Relaxed structures from a DFT study of a free-standing (101) film of 8 cation layers cut from non-polar orthorhombic (Pbcn) ZrO2; indexed on a 5.0 × 5.6 × 5.2 Å cell, bare

They can include metastable forms, forms that only their symmetry keeps from distorting, and reference structures, such as a clean host or a free molecule. Many lattices were held, and may come from another functional. Learned potentials proposed many of the starting structures, and made any amorphous part.

A film (32 O and 16 Zr atoms), relaxed in r2SCAN+rVV10:
48
Lattice="5.615 0 0 0 7.2216 0 0 0 26.7" pbc="T T F"
O 4.206 3.358 7.008
O 4.206 6.969 7.008
O 1.096 3.359 7.057
O 1.096 6.97 7.057
Zr 5.341 1.552 7.45
Zr 5.341 5.163 7.45
Zr 2.607 3.359 8.408
Zr 2.607 6.97 8.408
O 3.746 1.553 8.72
O 3.747 5.164 8.72
O 1.13 1.554 8.917
O 1.13 5.165 8.917
O 2.383 3.36 10.553
O 2.383 6.97 10.553
O 5.392 3.362 10.736
O 5.392 6.972 10.736
Zr 0.818 1.557 11.003
Zr 0.818 5.167 11.003
Zr 3.754 3.362 12.09
Zr 3.754 6.973 12.09
O 4.799 1.556 12.357
O 4.799 5.167 12.357
O 2.197 1.556 12.515
O 2.197 5.166 12.515
O 3.418 3.362 14.185
O 3.418 6.972 14.185
O 0.817 3.361 14.343
O 0.817 6.972 14.342
Zr 1.862 1.556 14.61
Zr 1.861 5.166 14.61
Zr 4.798 3.361 15.697
Zr 4.798 6.971 15.697
O 0.223 1.555 15.964
O 0.223 5.166 15.964
O 3.233 1.557 16.147
O 3.233 5.168 16.147
O 4.486 3.362 17.783
O 4.486 6.973 17.783
O 1.87 3.364 17.98
O 1.87 6.975 17.981
Zr 3.009 1.558 18.292
Zr 3.009 5.169 18.292
Zr 0.275 3.364 19.25
Zr 0.275 6.975 19.25
O 4.52 1.557 19.643
O 4.52 5.168 19.643
O 1.41 1.559 19.692
O 1.41 5.169 19.692
